Relaxed structures from a DFT study of the recoil ejection of Cl from the surface of initially bare Mo(110), then modified (added Cl: 3.6 per nm²)

They can include metastable forms, forms that only their symmetry keeps from distorting, and reference structures, such as a clean host or a free molecule. Many lattices were held, and may come from another functional. Learned potentials proposed many of the starting structures, and made any amorphous part.

A slab (3 Cl and 60 Mo atoms), relaxed in r2SCAN with the first 24 atoms held:
63
Lattice="10.4275 0 0 -3.7918 8.0437 0 0 0 24.8" pbc="T T F"
Mo 1.422 0.67 2
Mo 6.636 0.67 2
Mo -0.948 2.011 2
Mo 4.266 2.011 2
Mo 1.896 3.352 2
Mo 7.11 3.352 2
Mo -0.474 4.692 2
Mo 4.74 4.692 2
Mo -2.844 6.033 2
Mo 2.37 6.033 2
Mo 0 7.373 2
Mo 5.214 7.373 2
Mo 0 0 4.223
Mo 5.214 0 4.223
Mo 2.844 1.341 4.223
Mo 8.058 1.341 4.223
Mo 0.474 2.681 4.223
Mo 5.688 2.681 4.223
Mo -1.896 4.022 4.223
Mo 3.318 4.022 4.223
Mo 0.948 5.363 4.223
Mo 6.162 5.363 4.223
Mo -1.422 6.703 4.223
Mo 3.792 6.703 4.223
Mo 6.638 0.668 6.447
Mo -0.951 2.014 6.448
Mo 1.902 3.346 6.447
Mo -0.472 4.692 6.446
Mo 4.74 4.697 6.45
Mo -2.841 6.035 6.444
Mo -0.002 7.375 6.441
Mo 5.215 7.374 6.449
Mo 1.418 0.669 6.45
Mo 4.265 2.008 6.458
Mo 7.104 3.357 6.453
Mo 2.37 6.029 6.45
Mo 2.846 1.347 8.698
Mo 8.062 1.34 8.681
Mo 0.48 2.664 8.7
Mo 5.706 2.68 8.672
Mo 3.3 4.013 8.692
Mo 8.519 4.04 8.693
Mo 0.935 5.338 8.653
Mo 6.163 5.366 8.704
Mo -1.414 6.721 8.671
Mo 3.783 6.706 8.697
Mo -3.781 8.029 8.658
Mo 1.436 8.031 8.699
Mo 1.431 0.598 10.832
Mo 4.283 1.934 10.827
Mo -0.953 2.038 10.776
Mo 7.141 3.281 10.836
Mo -0.455 4.687 10.778
Mo 4.777 4.677 10.787
Mo 0.008 7.28 10.766
Mo 5.197 7.427 10.811
Mo 6.561 0.756 10.863
Mo 1.882 3.457 10.854
Mo 2.426 5.966 10.859
Mo 7.535 6.124 10.857
Cl 2.551 1.971 12.751
Cl 6.474 4.725 12.768
Cl 3.47 7.341 12.774
